Relaxed surfaces of TaSc2Nb20S40 (P-1)

Miller indices refer to the conventional cell with roughly a = 8.7 Å, b = 11.4 Å, c = 12.1 Å, alpha = 90.0°, beta = 90.1°, gamma = 70.9°. A slab's termination, or an adsorbate's site, needn't be the most stable one. Unless it was free, the lattice is the bulk crystal's, which may come from another functional.

A (001) slab (20 Nb, 40 S, 2 Sc and 1 Ta atoms), relaxed in LDA with the first 32 atoms held:
63
Lattice="8.6935 0 0 3.7241 10.7619 0 0 0 25.7346" pbc="T T F"
Nb 5.586 1.123 10.411
Nb 2.517 2.132 10.396
Nb 8.02 3.248 10.419
Nb 4.992 4.292 10.394
Nb 10.492 5.354 10.381
Nb 7.427 6.426 10.404
Nb 4.352 7.517 10.412
Nb 9.929 8.573 10.393
Nb 6.837 9.701 10.414
Nb 3.752 10.724 10.44
S 3.749 0.701 11.987
S 9.291 1.794 11.954
S 6.198 2.877 11.99
S 3.104 3.967 11.951
S 8.676 5.012 11.973
S 5.577 6.08 11.968
S 2.489 7.131 11.959
S 8.04 8.228 11.97
S 4.984 9.303 11.975
S 10.554 10.416 11.955
Sc 2.469 2.173 13.566
Sc 9.938 8.591 13.557
S 7.422 1.462 15.148
S 3.73 5.753 15.15
S 6.208 7.888 15.134
S 8.657 10.064 15.136
S 1.852 0.348 15.168
S 4.366 2.536 15.153
S 9.917 3.634 15.164
S 6.83 4.684 15.155
S 9.302 6.798 15.172
S 3.115 8.971 15.169
Ta 3.759 10.747 7.778
S 5.088 9.183 8.747
S 3.73 0.713 8.849
S 9.331 1.918 8.795
S 6.204 2.866 8.838
S 8.658 5.025 8.84
S 5.583 6.07 8.848
S 10.449 10.392 8.785
S 3.112 3.948 8.863
S 2.483 7.154 8.864
S 8.066 8.22 8.868
Nb 8.649 0.043 16.715
Nb 5.603 1.075 16.71
Nb 2.475 2.169 16.737
Nb 8.039 3.232 16.714
Nb 4.972 4.355 16.71
Nb 1.906 5.396 16.733
Nb 7.406 6.471 16.72
Nb 4.372 7.517 16.708
Nb 9.918 8.632 16.731
Nb 6.817 9.656 16.717
S 1.848 0.364 18.241
S 4.352 2.527 18.233
S 9.303 6.822 18.242
S 3.107 8.973 18.231
S 8.674 10.058 18.249
S 7.434 1.451 18.269
S 9.92 3.605 18.252
S 6.828 4.673 18.266
S 3.734 5.753 18.272
S 6.2 7.904 18.276

A (001) slab (40 Nb, 80 S, 4 Sc and 2 Ta atoms), relaxed in LDA:
126
Lattice="11.388 0 0 -5.6859 16.431 0 0 0 27.1232" pbc="T T F"
Ta 5.688 16.411 7.776
S 4.648 14.644 8.741
S 2.013 0.029 8.783
S 4.739 1.663 8.846
S 10.386 1.75 8.787
S 1.906 3.3 8.845
S -3.802 13.135 8.849
S 7.559 3.306 8.878
S -0.944 4.942 8.858
S 4.743 4.934 8.87
S 7.6 6.546 8.859
S 1.915 6.582 8.886
S -0.934 8.22 8.89
S 4.752 8.213 8.886
S 7.61 9.846 8.869
S 1.9 9.887 8.868
S -0.949 11.5 8.855
S 4.734 11.488 8.868
S 1.864 13.132 8.858
S -0.945 14.788 8.867
S 1.867 16.416 8.871
Nb 5.632 0.041 10.403
Nb 8.493 1.636 10.389
Nb 2.859 1.7 10.421
Nb 0.047 3.32 10.408
Nb 5.653 3.274 10.415
Nb 2.855 4.908 10.415
Nb 8.563 4.93 10.416
Nb 0.003 6.557 10.399
Nb 5.719 6.553 10.414
Nb 8.53 8.165 10.4
Nb 2.833 8.271 10.403
Nb 0.015 9.886 10.418
Nb 5.708 9.872 10.387
Nb -2.825 11.51 10.398
Nb 2.833 11.534 10.421
Nb -0.016 13.128 10.407
Nb 5.697 13.153 10.405
Nb -2.853 14.756 10.393
Nb 2.832 14.763 10.415
Nb 5.669 16.387 10.459
S 1.891 0.029 11.939
S 10.443 1.662 11.93
S 4.722 1.65 11.989
S 1.903 3.296 11.995
S 7.569 3.304 11.97
S -0.946 4.903 11.988
S 4.74 4.931 11.966
S 1.929 6.582 11.962
S 7.598 6.556 11.971
S -0.957 8.228 11.961
S 4.742 8.212 11.96
S 1.895 9.879 11.972
S 7.628 9.854 11.954
S -0.955 11.508 11.971
S 4.739 11.536 11.971
S -3.809 13.121 11.973
S 1.878 13.153 11.974
S -0.944 14.798 11.964
S 4.725 14.769 11.966
S 1.863 16.408 11.963
Sc 8.522 1.63 13.555
Sc 0.022 6.597 13.568
Sc 5.715 9.859 13.557
Sc -2.857 14.799 13.567
S 9.49 3.324 15.135
S 6.641 4.931 15.128
S 3.822 6.577 15.134
S 0.98 11.505 15.15
S 3.802 0.015 15.163
S 9.501 -0.002 15.162
S 6.615 1.645 15.161
S 0.946 1.671 15.152
S 3.804 3.296 15.157
S 0.975 4.923 15.154
S -1.899 6.565 15.194
S 6.653 8.198 15.184
S 0.995 8.25 15.16
S -1.867 9.889 15.157
S 3.802 9.86 15.159
S 6.667 11.537 15.151
S -1.881 13.122 15.153
S 3.813 13.15 15.152
S -4.77 14.804 15.169
S 0.963 14.779 15.151
Nb 0.014 0.062 16.723
Nb 2.825 1.674 16.709
Nb 8.541 1.67 16.724
Nb -0.019 3.297 16.708
Nb 5.689 3.319 16.708
Nb 8.497 4.907 16.715
Nb 2.891 4.953 16.708
Nb 5.684 6.527 16.702
Nb 0.051 6.591 16.734
Nb 2.912 8.186 16.72
Nb -2.811 8.27 16.664
Nb 0.026 9.895 16.708
Nb 5.712 9.902 16.73
Nb -2.839 11.505 16.718
Nb 2.875 11.53 16.717
Nb 0.025 13.124 16.702
Nb 5.683 13.148 16.726
Nb -2.85 14.785 16.736
Nb 2.843 14.772 16.705
Nb 0.025 16.386 16.721
S 3.792 0.014 18.237
S 9.478 0.007 18.233
S 6.629 1.645 18.237
S 0.985 4.921 18.246
S 0.944 1.681 18.264
S 3.801 3.293 18.253
S 9.488 3.284 18.265
S 6.638 4.927 18.278
S -1.842 6.477 18.336
S 3.805 6.563 18.277
S 0.991 8.242 18.253
S 6.531 8.198 18.34
S 3.803 9.87 18.256
S 0.994 11.526 18.265
S 6.66 11.523 18.274
S -1.876 13.17 18.255
S 3.807 13.158 18.268
S -4.752 14.812 18.254
S 0.958 14.771 18.255
S -1.79 10.014 18.382
Ta -2.83 8.247 19.347
